Relaxed structures: amorphous SiO2/HfO2 with an oxide layer of 50% Ba and 50% Ti

Each slab has the added oxide between SiO2 below and HfO2 above. Learned potentials melted, quenched and relaxed it. DFT then relaxed only its middle, for up to 12 steps.

A slab (Ba4Hf24O108Si24Ti4), relaxed in r2SCAN:
164
Lattice="10.5 0 0 0 10.5 0 0 0 29" pbc="T T F"
O 4.412 6.795 5.123
O 7.144 5.593 5.224
O 6.762 8.245 5.263
O 9.366 8.758 5.271
O 7.743 0.365 5.457
O 1.712 7.989 5.454
Si 6.051 6.814 5.638
O 9.973 4.476 5.706
O 1.966 5.513 5.659
Si 2.872 6.86 5.844
Si 7.913 9.271 5.852
O 7.751 3.126 6.002
Si 8.308 4.665 6.028
O 5.55 1.588 6.133
Si 0.274 8.526 6.091
Si 7.18 1.645 6.332
Si 0.908 4.649 6.565
O 0.64 10.018 6.582
O 3.124 0.401 6.684
O 1.903 3.441 7.088
Si 4.538 0.977 7.251
O 5.881 6.712 7.25
O 10.245 7.582 7.291
O 8.402 5.485 7.425
O 3.268 7.054 7.422
O 7.734 9.245 7.501
Si 1.796 0.036 7.554
O 4.245 4.676 7.626
O 7.498 1.3 7.91
O 0.429 5.288 7.998
Si 4.544 6.226 8.008
Si 3.195 3.532 8.1
Si 9.655 6.299 8.076
O 5.365 10.351 8.101
O 4.045 2.17 8.209
O 1.057 1.199 8.448
Si 6.973 10.341 8.459
O 2.264 9.379 8.599
O 10.012 2.998 9.214
Si 1.054 2.463 9.465
O 2.362 3.468 9.507
O 9.196 6.81 9.512
O 4.622 6.276 9.635
O 7.044 10.103 10.006
Si 2.562 9.422 10.2
O 3.918 8.569 10.509
O 2.775 0.369 10.803
Ti 9.49 2.295 10.834
O 0.783 2.072 11.043
Si 4.076 7.032 10.998
O 1.309 8.671 10.952
Ba 4.991 1.437 11.146
Si 8.976 6.95 11.114
O 9.044 0.548 11.277
O 7.853 5.859 11.531
O 2.609 6.492 11.473
O 8.493 8.47 11.469
Si 7.832 9.957 11.466
O 6.472 3.436 11.76
O 10.404 6.632 11.816
O 9.091 3.629 11.885
Si 1.338 7.395 12.029
Si 7.665 4.384 12.197
O 5.1 6.979 12.245
O 6.767 10.471 12.515
Ba 0.936 0.131 12.896
O 1.464 7.995 13.492
O 7.174 7.466 13.74
O 7.725 4.455 13.833
Si 5.564 7.131 13.81
O 2.009 2.39 13.858
O 9.418 1.03 14.443
Ba 6.884 1.745 14.528
O 10.273 4.04 14.495
O 2.315 5.018 14.474
Si 1.343 3.697 14.581
O 5.134 5.77 14.605
O 4.771 8.29 14.647
O 4.107 0.392 15.018
Si 8.84 4.637 15.005
Si 8.147 7.553 15.059
O 9.148 6.236 15.165
O 4.35 3.073 15.288
O 9.167 8.792 15.261
Ti 2.939 1.681 15.51
Ti 3.898 4.769 15.502
O 1.454 0.402 15.832
Hf 9.872 0.083 15.994
Ba 1.307 7.241 16.001
Ti 4.833 9.481 16.023
O 1.671 3.187 16.08
O 7.025 7.359 16.176
O 6.461 10.295 16.178
O 8.133 3.899 16.266
O 3.274 5.043 17.246
O 3.284 9.218 17.237
O 8.744 0.971 17.382
O 3.277 1.728 17.492
O 0.365 9.267 17.612
O 0.546 5.128 17.726
O 5.746 5.323 17.778
O 6.161 1.948 17.946
O 5.611 8.835 17.913
Hf 1.922 0.111 18
O 0.711 1.809 17.991
Hf 1.806 3.594 18.044
Hf 7.107 3.801 18.071
Hf 6.848 7.102 18.084
Hf 7.087 10.465 18.198
O 8.179 8.6 18.348
O 8.192 5.716 18.526
O 8.64 3.377 19.242
Hf 9.737 1.716 19.346
Hf 4.569 1.866 19.297
Hf 9.924 5.242 19.335
Hf 4.337 5.372 19.288
O 3.248 7.062 19.292
O 3.318 3.576 19.438
Hf 4.236 8.767 19.383
Hf 9.85 8.957 19.364
O 3.297 0.114 19.518
O 8.541 0.142 19.728
O 0.648 0.037 19.816
O 5.798 0.138 19.803
O 0.612 3.578 19.835
O 5.821 3.66 19.809
O 0.137 7.118 19.772
O 5.748 7.089 19.843
O 4.624 1.847 21.483
O 9.878 1.846 21.459
O 4.623 5.346 21.482
O 9.877 5.345 21.459
O 4.623 8.846 21.483
O 9.876 8.845 21.459
O 1.906 1.839 21.668
O 7.151 1.848 21.667
O 1.905 5.341 21.666
O 7.15 5.346 21.667
O 1.906 8.842 21.669
O 7.148 8.847 21.669
Hf 0.791 0.091 21.947
Hf 0.791 3.59 21.944
Hf 0.79 7.091 21.944
Hf 6.036 0.097 21.964
Hf 6.036 3.596 21.965
Hf 6.036 7.095 21.965
Hf 8.628 1.845 23.047
Hf 8.628 5.344 23.047
Hf 8.627 8.845 23.047
Hf 3.371 1.84 23.066
Hf 3.37 5.34 23.064
Hf 3.371 8.84 23.066
O 4.666 0.094 23.439
O 9.919 0.095 23.415
O 4.666 3.594 23.44
O 9.921 3.592 23.415
O 4.666 7.092 23.439
O 9.92 7.096 23.414
O 2.223 0.09 23.487
O 7.48 0.098 23.482
O 2.223 3.591 23.482
O 7.481 3.597 23.483
O 2.223 7.09 23.482
O 7.481 7.095 23.481

A slab (Ba4Hf24O108Si24Ti4), relaxed in r2SCAN:
164
Lattice="10.5 0 0 0 10.5 0 0 0 29" pbc="T T F"
O 4.008 6.889 5.217
O 1.86 5.415 5.343
O 0.987 2.714 5.354
O 1.375 8.033 5.4
O 0.278 0.039 5.547
O 5.607 4.732 5.587
O 6.736 7.254 5.601
Si 2.464 6.873 5.813
O 9.162 8.438 5.754
O 5.872 1.86 5.938
Si 5.41 6.345 5.911
Si 0.933 4.253 5.976
O 9.908 4.815 6.082
Si 0.179 8.973 6.053
Si 1.073 1.298 6.206
O 6.916 9.828 6.2
O 2.594 0.757 6.427
Si 6.163 3.413 6.404
O 7.766 3.491 6.423
Si 7.649 8.38 6.392
Si 6.219 0.589 6.935
Si 8.824 4.387 7.222
O 2.664 7.051 7.433
O 1.383 4.031 7.505
O 5.21 6.527 7.509
O 4.829 0.07 7.631
O 0.527 1.597 7.736
O 0.377 8.959 7.652
Si 3.307 0.58 7.882
O 5.564 3.476 7.905
O 8.032 5.595 7.902
O 7.292 1.156 8.047
O 7.77 8.082 8.002
Si 3.836 6.4 8.36
O 3.392 2.081 8.505
Si 0.557 3.048 8.484
O 9.531 3.603 8.462
O 3.46 4.846 8.483
Si 4.21 3.451 8.768
O 2.446 10.055 8.845
Si 7.938 6.808 8.963
Si 1.078 9.215 9.046
O 1.372 7.834 9.846
O 4.051 6.928 9.888
O 0.013 10.051 9.944
O 0.922 3.387 10.037
O 9.186 7.037 10.003
O 6.945 6.213 10.146
Ba 7.494 2.167 10.176
O 4.864 3.309 10.241
Si 0.264 4.212 11.322
O 9.136 4.294 11.254
Ti 8.344 6.041 11.359
Si 1.182 7.379 11.384
O 0.607 5.834 11.538
Si 3.948 6.516 11.495
O 3.373 4.972 11.564
Si 0.035 10.12 11.551
Si 4.108 3.545 11.662
O 3.05 2.36 11.804
O 9.162 0.358 11.998
O 1.222 0.605 11.969
O 2.654 7.388 12.085
O 0.298 8.577 12.126
O 5.187 6.656 12.467
O 0.723 3.271 12.574
Si 1.761 1.963 12.673
O 5.272 3.427 12.718
O 8.069 6.637 12.985
O 7.767 2.181 13.334
Si 8.604 0.843 13.492
O 7.765 10.027 13.927
O 2.11 1.58 14.168
Ti 6.072 2.867 14.236
Hf 6.322 6.5 14.272
O 5.63 0.948 14.401
O 9.845 0.962 14.535
O 6.937 4.488 14.502
O 5.674 8.604 14.453
Si 6.335 10.049 14.797
Ba 3.097 8.263 15.066
O 4.614 5.938 15.331
Ba 9.641 4.836 15.428
Ti 0.876 1.334 15.539
O 4.856 3.278 15.632
Ba 9.42 8.712 15.663
O 7.503 6.808 15.878
O 0.981 3.079 16.024
O 0.929 6.835 15.953
O 1.379 10.142 16.021
Si 4.464 4.673 16.338
O 6.837 10.111 16.325
O 3.097 4.659 17.247
O 5.548 4.865 17.626
O 5.32 7.957 17.613
O 0.297 1.337 17.689
O 8.136 4.73 17.686
O 2.72 8.422 17.69
O 2.792 1.4 17.77
O 8.108 1.496 17.783
O 0.427 4.92 17.9
Hf 1.383 6.815 17.902
Hf 6.909 6.767 17.863
O 0.154 8.51 17.919
O 5.671 1.463 17.965
Hf 1.626 3.138 17.997
O 7.889 8.575 17.956
Hf 1.644 10.158 18.13
Ti 6.96 10.406 18.168
Hf 6.968 3.126 18.266
Hf 4.235 8.289 19.207
Hf 4.195 1.385 19.292
Hf 9.535 1.427 19.318
Hf 9.484 4.927 19.33
O 3.028 6.513 19.279
Hf 4.245 4.934 19.358
O 8.319 6.618 19.407
Hf 9.327 8.445 19.413
O 3.129 3.233 19.467
O 3.164 10.109 19.517
O 5.683 10.031 19.611
O 8.324 10.293 19.587
O 0.413 3.092 19.709
O 8.366 3.161 19.697
O 5.66 3.268 19.797
O 5.616 6.579 19.758
O 0.305 6.702 19.756
O 0.384 10.234 19.788
O 4.489 1.403 21.438
O 9.74 1.406 21.427
O 4.489 4.902 21.438
O 9.743 4.908 21.424
O 4.486 8.41 21.439
O 9.739 8.417 21.424
O 1.771 1.407 21.63
O 7.017 1.404 21.632
O 1.772 4.904 21.626
O 7.017 4.907 21.624
O 1.769 8.409 21.631
O 7.015 8.407 21.625
Hf 0.657 3.155 21.909
Hf 5.904 3.155 21.918
Hf 0.658 6.656 21.907
Hf 5.903 6.656 21.919
Hf 0.655 10.159 21.912
Hf 5.901 10.156 21.921
Hf 3.241 1.404 23.024
Hf 8.495 1.405 23.015
Hf 3.24 4.902 23.022
Hf 8.494 4.907 23.009
Hf 3.239 8.406 23.025
Hf 8.492 8.407 23.01
O 2.093 3.156 23.445
O 4.537 3.151 23.394
O 7.348 3.159 23.44
O 9.788 3.158 23.38
O 2.096 6.653 23.44
O 4.538 6.654 23.395
O 7.349 6.658 23.438
O 9.79 6.659 23.377
O 2.093 10.157 23.445
O 4.537 10.155 23.4
O 7.347 10.154 23.443
O 9.789 10.159 23.387

A slab (Ba4Hf24O108Si24Ti4), relaxed in r2SCAN:
164
Lattice="10.5 0 0 0 10.5 0 0 0 29" pbc="T T F"
O 7.545 0.778 5.061
O 10.329 0.141 5.177
O 1.851 8.677 5.289
O 4.796 1.503 5.405
O 2.401 5.958 5.507
O 2.276 0.732 5.555
O 6.737 3.185 5.573
Si 8.825 0.057 5.79
Si 6.364 1.635 5.818
O 4.416 7.71 5.79
O 8.548 8.969 5.785
Si 2.773 7.508 5.942
Si 1.202 10.078 5.883
O 6.147 5.694 5.985
O 2.776 3.269 6.065
Si 3.366 1.736 6.172
O 0.393 4.509 6.521
Si 2.027 4.667 6.475
Si 6.69 4.343 6.686
O 9.346 6.672 6.726
Si 5.548 6.995 6.747
Si 8.456 7.984 7.051
O 8.212 4.478 7.228
O 8.913 0.657 7.322
Si 9.656 5.201 7.337
O 6.854 7.806 7.259
O 6.475 1.238 7.4
O 2.497 7.604 7.542
O 0.888 9.844 7.473
O 3.584 1.217 7.688
O 5.593 3.934 7.828
O 2.55 5.073 7.963
O 4.798 6.534 8.107
Si 7.773 1.135 8.384
O 9.142 8.653 8.355
Si 3.217 6.475 8.453
Si 0.05 9.358 8.775
O 10.115 5.268 8.884
O 8.249 2.54 9.051
Si 3.835 1.259 9.277
Si 5.32 3.725 9.404
O 0.838 8.163 9.547
O 5.197 2.115 9.617
O 7.461 0.201 9.658
O 2.566 2.076 9.822
O 10.343 0 9.925
O 3.021 6.708 10.037
O 3.975 4.293 10.068
O 4.034 10.369 10.072
O 6.632 4.328 10.181
Si 7.866 3.303 10.432
Si 10.426 4.872 10.4
O 1.293 4.11 10.608
Si 2.746 3.392 10.767
O 9.182 4.017 11.027
Si 0.594 7.7 11.066
Si 7.353 0.617 11.237
O 10.47 6.239 11.233
O 7.248 2.233 11.478
O 4.548 8.276 11.491
Si 4.576 9.886 11.546
Si 10.144 10.234 11.55
Si 3.362 7.188 11.567
O 9.937 8.614 11.727
O 6.104 10.346 11.824
O 8.724 0.32 12.015
O 1.928 7.975 11.963
O 3.068 3.037 12.247
O 0.843 0.182 12.48
O 3.605 6.101 12.69
O 3.729 10.461 12.781
Ba 5.227 3.841 13.488
Ba 0.864 2.763 13.62
O 0.862 5.58 13.828
Ba 9.057 6.859 14.011
Ti 1.518 9.469 13.976
Si 4.085 0.287 14.404
Ti 2.434 6.047 14.363
O 7.236 5.042 14.696
O 2.515 8.071 14.723
O 4.695 1.704 14.769
O 0.028 9.17 14.8
O 2.481 0.222 14.92
O 3.167 4.431 14.863
O 4.999 9.573 14.917
O 7.857 8.844 15.143
O 9.85 1.151 15.512
O 1.385 2.724 15.933
Ti 8.937 10.171 15.928
O 2.23 6.21 16.282
Hf 6.211 8.803 16.347
Ti 7.258 5.427 16.425
O 9.04 6.08 16.45
O 6.043 6.844 16.431
O 7.254 0.249 16.814
Hf 2.384 4.221 16.783
Hf 2.516 8.151 16.933
Hf 0.752 1.241 17.144
O 7.04 3.826 17.357
Ba 5.066 1.917 17.454
O 4.397 9.191 17.5
O 1.666 9.943 17.547
O 9.662 10.022 17.602
O 4.129 4.425 17.745
O 0.749 7.614 17.887
O 0.755 4.674 17.96
Hf 9.882 6.104 18.248
O 7.356 8.632 18.185
O 2.193 2.421 18.277
O 10.133 2.001 18.612
O 3.261 7.199 18.647
O 7.805 5.874 18.689
Hf 7.856 0.107 18.819
O 7.102 1.875 19.159
Hf 7.585 3.792 19.325
Hf 0.482 9.051 19.302
Hf 4.168 5.497 19.385
Hf 0.85 3.342 19.505
Hf 4.292 8.798 19.517
O 9.566 7.503 19.707
O 5.489 7.133 19.835
Hf 7.468 7.513 19.781
O 9.532 4.474 19.889
O 6.023 9.893 19.939
O 5.882 4.529 20.021
O 2.414 9.58 20.001
O 2.445 4.699 20.051
O 9.393 10.1 20.054
O 7.682 3.346 21.648
O 0.672 8.596 21.645
O 4.181 8.594 21.645
O 7.691 8.596 21.645
O 0.679 3.345 21.653
O 4.18 3.344 21.65
O 0.679 0.623 21.84
O 4.18 0.62 21.841
O 7.682 0.623 21.837
O 0.677 5.87 21.841
O 4.179 5.869 21.842
O 7.68 5.872 21.837
Hf 2.427 4.755 22.135
Hf 5.93 4.756 22.132
Hf 9.428 4.754 22.133
Hf 2.427 10.009 22.129
Hf 5.933 10.007 22.127
Hf 9.43 10.004 22.131
Hf 0.679 2.089 23.235
Hf 4.181 2.091 23.232
Hf 7.682 2.09 23.231
Hf 0.676 7.343 23.23
Hf 4.18 7.342 23.229
Hf 7.681 7.342 23.228
O 2.43 3.385 23.608
O 5.931 3.384 23.603
O 9.426 3.382 23.607
O 2.426 8.635 23.597
O 5.932 8.634 23.597
O 9.43 8.633 23.608
O 2.429 0.943 23.656
O 5.931 0.942 23.655
O 9.43 0.939 23.658
O 2.428 6.196 23.657
O 5.93 6.194 23.656
O 9.427 6.19 23.657

A slab (Ba4Hf24O108Si24Ti4), relaxed in r2SCAN:
164
Lattice="10.5 0 0 0 10.5 0 0 0 29" pbc="T T F"
O 6.318 6.711 5.127
O 3.939 5.173 5.15
O 8.316 8.392 5.306
O 9.181 1.003 5.447
O 1.421 1.264 5.381
O 1.202 4.577 5.446
O 3.978 0.631 5.582
O 8.992 4.563 5.644
O 5.67 9.144 5.614
O 0.269 9.429 5.582
O 10.44 6.802 5.653
O 6.534 1.057 5.806
Si 5.37 5.598 5.819
Si 6.825 8.054 5.888
Si 0.126 0.5 5.965
O 6.305 4.277 5.975
Si 2.709 4.539 6.038
Si 9.786 8.22 6.012
Si 10.389 5.257 6.126
Si 5.329 0.082 6.256
Si 2.78 1.459 6.25
O 3.137 3.019 6.335
Si 7.97 1.132 6.529
Si 7.769 4.099 6.634
O 8.038 2.604 7.164
O 4.993 6.322 7.22
O 2.613 5.385 7.422
O 7.034 8.044 7.517
O 0.086 0.824 7.577
O 9.595 8.329 7.628
O 8.042 10.459 7.641
O 2.591 0.856 7.751
O 10.423 5.112 7.761
O 5.168 0.045 7.879
O 7.86 4.992 7.983
Si 8.206 8.943 8.206
Si 3.793 6.082 8.263
Si 1.27 0.757 8.678
Si 9.235 4.966 8.853
O 3.001 7.262 9.03
Si 5.772 9.932 9.326
O 4.611 5.268 9.489
O 9.481 3.582 9.593
O 7.355 9.313 9.584
O 1.066 2.019 9.678
O 9.183 6.326 9.728
O 1.095 9.977 9.652
O 4.781 8.787 9.832
Si 3.588 7.897 10.399
O 5.693 0.49 10.548
Si 0.298 3.186 10.505
O 6.735 6.479 10.67
O 1.191 4.403 10.94
Si 5.316 5.751 10.897
O 3.034 0.509 10.958
Si 8.322 6.498 11.117
Si 1.744 10.027 11.178
O 2.403 8.518 11.3
O 4.188 6.811 11.444
Si 4.461 0.925 11.57
O 4.701 2.514 11.585
O 9.931 2.603 11.815
O 8.641 5.071 11.83
O 8.832 7.753 11.916
Ba 8.612 10.278 11.895
O 7.351 2.831 12.154
O 5.555 4.774 12.181
Si 8.772 3.587 12.447
O 0.743 10.285 12.367
Si 5.801 3.197 12.543
Ba 1.321 6.129 12.579
O 4.577 0.341 13.068
O 9.204 3.983 13.938
O 2.711 2.204 13.959
O 8.564 1.086 14.081
O 5.613 2.829 14.099
O 3.013 4.993 14.245
Ti 4.236 1.196 14.717
Ba 0.68 0.842 14.887
Si 2.568 3.59 14.862
O 6.159 7.82 15.018
Ba 5.624 5.212 15.259
O 5.942 0.37 15.422
O 0.989 3.646 15.364
Ti 7.643 1.184 15.533
O 3.304 0.051 15.72
Ti 9.704 4.318 15.677
O 9.054 5.975 15.941
O 3.643 3.082 16.02
O 8.513 2.895 16.117
Ti 6.366 9.039 16.135
O 8.224 9.983 16.081
O 4.963 8.715 17.492
O 7.398 8.186 17.63
O 2.101 1.35 17.707
O 9.992 4.477 17.722
O 2.351 8.204 17.748
O 9.886 1.175 17.826
O 7.358 1.255 17.764
O 7.443 4.737 17.817
O 2.184 4.819 17.815
O 4.717 4.99 17.77
O 9.931 8.288 17.849
O 4.624 1.317 17.878
Hf 3.352 10.142 17.902
Hf 8.654 6.478 17.961
Hf 3.332 3.014 18.074
Hf 8.674 9.979 18.136
Hf 8.539 2.946 18.209
Hf 3.246 6.464 18.245
Hf 0.774 1.263 19.306
Hf 5.972 1.255 19.333
Hf 0.745 4.708 19.323
Hf 6.039 4.808 19.312
Hf 0.816 8.294 19.306
Hf 6.009 8.311 19.301
O 1.909 10.029 19.414
O 7.129 6.573 19.482
O 7.169 9.976 19.528
O 1.88 3.011 19.571
O 7.085 3.001 19.62
O 4.593 3.101 19.731
O 9.845 6.4 19.653
O 1.863 6.505 19.664
O 4.585 6.67 19.741
O 4.588 9.988 19.725
O 9.857 2.991 19.799
O 9.917 9.996 19.803
O 0.501 1.265 21.433
O 5.752 1.266 21.435
O 0.502 4.775 21.431
O 5.752 4.771 21.435
O 0.503 8.273 21.432
O 5.752 8.272 21.435
O 3.224 1.276 21.629
O 8.474 1.277 21.629
O 3.225 4.775 21.63
O 8.473 4.775 21.627
O 3.224 8.274 21.628
O 8.476 8.274 21.628
Hf 4.339 3.026 21.922
Hf 9.587 3.027 21.918
Hf 4.339 6.526 21.919
Hf 9.59 6.525 21.916
Hf 4.34 10.025 21.918
Hf 9.59 10.025 21.916
Hf 1.754 1.272 23.017
Hf 7.004 1.273 23.019
Hf 1.753 4.774 23.017
Hf 7.004 4.774 23.02
Hf 1.754 8.274 23.017
Hf 7.006 8.273 23.019
O 0.461 3.026 23.387
O 2.901 3.024 23.445
O 5.711 3.024 23.393
O 8.152 3.026 23.445
O 0.46 6.526 23.389
O 2.901 6.524 23.443
O 5.711 6.528 23.391
O 8.153 6.523 23.443
O 0.46 10.025 23.389
O 2.901 10.024 23.442
O 5.712 10.025 23.391
O 8.152 10.024 23.442

A slab (Ba4Hf24O108Si24Ti4), relaxed in r2SCAN:
164
Lattice="10.5 0 0 0 10.5 0 0 0 30" pbc="T T F"
O 1.486 5.811 5.477
O 2.027 2.975 5.733
O 1.448 0.438 5.771
O 0.643 8.482 5.833
O 3.98 1.221 6.148
O 9.312 0.175 6.152
O 10.128 4.132 6.23
Si 1.259 4.335 6.19
O 6.756 0.891 6.314
Si 1.515 7.2 6.386
O 5.111 9.277 6.395
Si 0.287 9.986 6.393
Si 2.407 1.551 6.467
O 3.102 7.544 6.6
Si 5.26 0.381 6.719
Si 8.188 0.898 7.126
Si 4.492 8.036 7.278
O 7.865 5.227 7.407
O 8.543 2.497 7.453
Si 9.067 4.085 7.485
O 5.612 6.841 7.473
O 1.867 4.511 7.694
O 0.76 6.857 7.792
O 0.387 9.993 8.016
O 2.063 1.444 8.097
O 5.217 0.581 8.32
Si 6.961 6.324 8.272
O 8.077 10.421 8.471
Si 0.943 5.465 8.613
O 10.018 4.666 8.736
O 7.754 7.709 8.705
O 4.125 8.691 8.735
Si 0.948 0.635 9.017
Si 7.719 9.162 9.427
Si 4.861 9.972 9.428
O 10.246 1.586 9.591
O 6.781 5.476 9.646
O 1.729 5.65 9.984
O 6.245 9.401 10.05
O 8.465 3.366 10.392
O 1.502 10.463 10.359
O 4.088 0.228 10.618
O 8.761 9.126 10.662
Si 7.324 4.466 10.815
Si 9.771 2.513 10.859
O 1.824 8.008 10.884
O 0.615 3.368 11.216
Si 1.292 6.538 11.238
O 10.17 6.523 11.235
O 6.024 3.746 11.379
O 3.187 4.119 11.623
Si 1.456 9.4 11.554
O 7.968 5.328 12.028
Si 3.574 0.555 12.104
Si 1.946 3.282 12.144
O 9.394 1.732 12.244
O 2.469 1.735 12.283
Si 9.005 9.079 12.251
O 0.109 9.375 12.442
Ti 4.772 4.435 12.546
Si 9.206 6.204 12.5
O 2.667 9.767 12.603
O 1.819 6.183 12.712
O 8.642 7.665 12.973
O 4.785 0.716 13.119
O 8.137 10.135 13.073
O 4.95 6.001 13.179
Si 8.484 1.175 13.506
O 7.079 1.953 13.575
O 1.48 3.758 13.639
O 10.05 5.543 13.684
O 4.851 3.24 13.974
Si 1.149 5.346 14.018
Si 5.559 1.786 14.092
Ba 3.573 7.698 14.614
O 9.236 1.161 14.913
Ba 1.436 1.238 15.047
O 1.797 5.936 15.308
O 5.402 1.332 15.61
O 5.435 8.841 15.757
Ba 7.854 7.67 15.927
O 9.075 5.034 16.068
O 2.603 2.842 16.416
O 2.863 9.828 16.542
Ba 5.062 3.852 16.715
Hf 4.798 10.298 16.826
Ti 9.147 0.802 16.917
O 10.488 10.042 16.889
O 0.026 2.315 17.051
O 7.608 10.221 17.112
Ti 9.447 3.932 17.259
O 7.928 2.568 17.365
O 6.484 6.14 17.381
Hf 1.56 9.373 18.105
Hf 1.942 2.717 18.19
O 3.997 1.547 18.273
O 0.588 4.546 18.354
O 0.585 7.578 18.35
O 3.129 7.805 18.606
O 8.513 7.93 18.626
O 3.196 4.473 18.655
O 5.235 9.731 18.704
O 1.501 0.788 18.817
O 9.025 0.852 18.891
O 8.51 4.498 18.873
Hf 1.926 6.151 18.965
Hf 7.242 6.319 19.144
Hf 7.404 9.743 19.113
Ti 7.523 2.57 19.211
O 5.972 3.531 19.313
O 6.564 1.042 19.855
Hf 4.532 0.878 20.05
O 6.49 8.166 20.005
O 0.737 9.415 20.127
O 0.66 2.723 20.23
O 5.592 6.006 20.186
Hf 4.514 7.92 20.168
Hf 9.924 7.853 20.172
Hf 10.439 0.811 20.303
Hf 4.419 4.401 20.282
Hf 10.014 4.391 20.297
O 0.642 6.125 20.484
O 3.567 2.581 20.748
O 8.601 2.756 20.737
O 3.226 6.178 20.684
O 8.735 9.614 20.734
O 3.608 9.68 20.738
O 8.647 6.177 20.757
O 4.615 0.893 22.387
O 9.862 0.902 22.376
O 4.619 4.396 22.385
O 9.864 4.4 22.379
O 4.619 7.888 22.39
O 9.866 7.897 22.38
O 2.088 0.888 22.572
O 7.334 0.903 22.579
O 2.088 4.388 22.573
O 7.337 4.405 22.584
O 2.092 7.887 22.578
O 7.337 7.9 22.583
Hf 3.205 2.64 22.865
Hf 8.45 2.652 22.864
Hf 3.207 6.136 22.868
Hf 8.452 6.152 22.868
Hf 3.205 9.639 22.87
Hf 8.45 9.652 22.863
Hf 0.615 0.89 23.959
Hf 5.866 0.898 23.973
Hf 0.616 4.388 23.963
Hf 5.866 4.398 23.975
Hf 0.617 7.889 23.964
Hf 5.868 7.895 23.977
O 4.572 2.647 24.342
O 9.822 2.648 24.336
O 9.82 6.146 24.341
O 4.569 9.645 24.349
O 9.819 9.652 24.334
O 1.764 2.637 24.386
O 7.015 2.649 24.395
O 1.761 6.135 24.387
O 4.569 6.14 24.35
O 7.014 6.152 24.401
O 1.76 9.638 24.387
O 7.012 9.649 24.392

A slab (Ba4Hf24O108Si24Ti4), relaxed in r2SCAN:
164
Lattice="10.5 0 0 0 10.5 0 0 0 30" pbc="T T F"
O 3.78 10.468 5.482
O 1.109 0.936 5.561
O 6.567 9.819 5.741
O 9.047 0.356 5.771
O 8.426 7.992 5.899
Si 2.573 0.771 6.242
Si 8.095 9.594 6.273
Si 10.237 1.318 6.396
O 10.096 2.97 6.406
O 6.473 6.124 6.398
Si 5.128 10.182 6.406
O 3.135 2.263 6.58
O 8.878 5.301 6.645
Si 7.968 6.648 6.755
O 5.051 3.951 6.925
O 5.435 1.147 7.088
O 4.681 8.892 7.291
Si 4.541 2.48 7.376
Si 9.962 4.317 7.368
Si 5.628 5.337 7.548
O 0.673 5.413 7.648
O 2.347 10.496 7.677
O 8.275 9.634 7.886
O 10.433 0.871 7.95
O 2.32 7.533 8.066
O 4.578 6.407 8.156
O 7.896 7.128 8.324
Si 3.906 7.888 8.305
Si 0.96 6.769 8.541
O 10.276 7.886 8.529
O 6.603 4.826 8.747
Si 1.273 0.52 8.781
O 9.624 3.639 8.815
Si 8.754 8.41 8.838
O 4.354 2.448 8.983
O 1.724 2.128 9.106
O 4.049 8.394 9.839
Si 2.985 2.673 9.921
O 1.114 6.25 10.016
Si 9.222 2.815 10.181
Si 7.339 4.909 10.216
O 1.36 10.318 10.196
O 8.143 8.659 10.263
O 7.655 3.286 10.379
O 2.68 4.159 10.526
O 9.226 1.212 10.584
O 8.792 5.519 10.802
Si 1.966 5.496 11.131
O 6.257 5.66 11.139
O 3.368 1.71 11.162
O 10.121 3.408 11.382
Si 3.774 7.974 11.386
Ba 6.014 1.531 11.52
O 3.12 6.506 11.605
Si 7.986 8.87 11.834
Ti 2.383 0.423 12.047
Si 9.786 4.875 11.991
Si 9.644 0.597 12.096
O 5.195 7.853 12.125
O 2.923 9.107 12.16
O 9.474 9.457 12.229
O 0.797 5.43 12.269
O 6.959 9.942 12.333
Si 6.217 6.649 12.427
O 0.675 0.872 12.582
O 7.662 7.44 12.616
O 6.366 3.373 12.968
O 8.918 1.349 13.311
O 9.01 4.869 13.396
O 2.99 0.87 13.697
O 5.696 5.855 13.722
O 1.314 2.999 14.066
Si 5.893 4.269 14.162
Ti 0.02 1.846 14.491
Ba 2.26 9.087 14.842
O 4.634 3.56 14.927
Ba 8.073 9.291 14.888
Si 8.771 4.443 14.955
O 10.357 10.336 15.21
Hf 2.855 2.518 15.334
O 9.264 2.961 15.319
O 7.159 4.451 15.275
O 5.95 10.062 15.83
O 9.585 5.521 15.855
O 1.076 1.727 16.162
O 3.892 8.156 16.529
O 3.592 1.105 16.61
Ba 6.417 2.125 16.619
O 2.686 3.936 16.848
O 1.075 7.054 16.839
Si 10.023 6.587 16.985
O 8.899 7.78 16.977
Hf 0.006 0.314 17.137
Ti 5.211 9.315 17.195
O 8.464 0.565 17.334
O 1.706 9.73 17.619
Hf 2.665 7.594 18.058
O 6.342 8.356 18.255
O 5.085 3.544 18.443
O 5.294 0.42 18.496
Hf 3.133 0.502 18.488
Ti 3.293 4.127 18.457
O 9.775 6.096 18.537
O 10.363 1.826 18.691
O 3.834 6.019 18.708
O 9.827 9.478 18.828
O 3.804 9.085 18.927
Hf 8.284 7.856 18.99
Hf 8.519 0.773 19.346
O 2.988 2.376 19.356
O 1.671 4.432 19.626
O 7.165 2.141 19.708
O 7.196 6.322 19.705
O 1.553 7.545 19.807
O 7.508 9.604 20.026
O 1.763 0.396 20.128
Hf 5.287 2.37 20.133
Hf 0.904 2.431 20.246
Hf 5.385 5.915 20.179
Hf 5.509 9.417 20.187
Hf 0.291 5.756 20.263
Hf 0.598 9.298 20.347
O 9.624 7.608 20.746
O 4.543 0.58 20.831
O 9.963 4 20.791
O 4.612 4.154 20.843
O 4.721 7.64 20.821
O 9.83 0.632 20.878
O 0.488 2.349 22.428
O 5.741 2.35 22.434
O 0.491 5.845 22.427
O 5.74 5.851 22.435
O 0.49 9.347 22.428
O 5.744 9.346 22.433
O 3.216 2.352 22.63
O 8.461 2.35 22.622
O 3.214 5.853 22.629
O 8.464 5.853 22.621
O 3.213 9.354 22.63
O 8.465 9.35 22.622
Hf 4.329 0.602 22.922
Hf 9.579 0.602 22.91
Hf 4.33 4.104 22.919
Hf 9.578 4.101 22.908
Hf 4.328 7.604 22.921
Hf 9.58 7.601 22.909
Hf 6.995 2.349 24.016
Hf 1.742 2.351 24.015
Hf 1.742 5.849 24.015
Hf 6.997 5.851 24.016
Hf 6.997 9.348 24.016
Hf 1.74 9.35 24.016
O 0.449 0.601 24.383
O 2.889 0.602 24.445
O 5.703 0.6 24.391
O 8.145 0.6 24.438
O 0.448 4.102 24.383
O 2.89 4.101 24.443
O 5.702 4.104 24.391
O 8.143 4.101 24.435
O 0.448 7.601 24.383
O 2.888 7.601 24.444
O 5.702 7.606 24.39
O 8.145 7.599 24.439
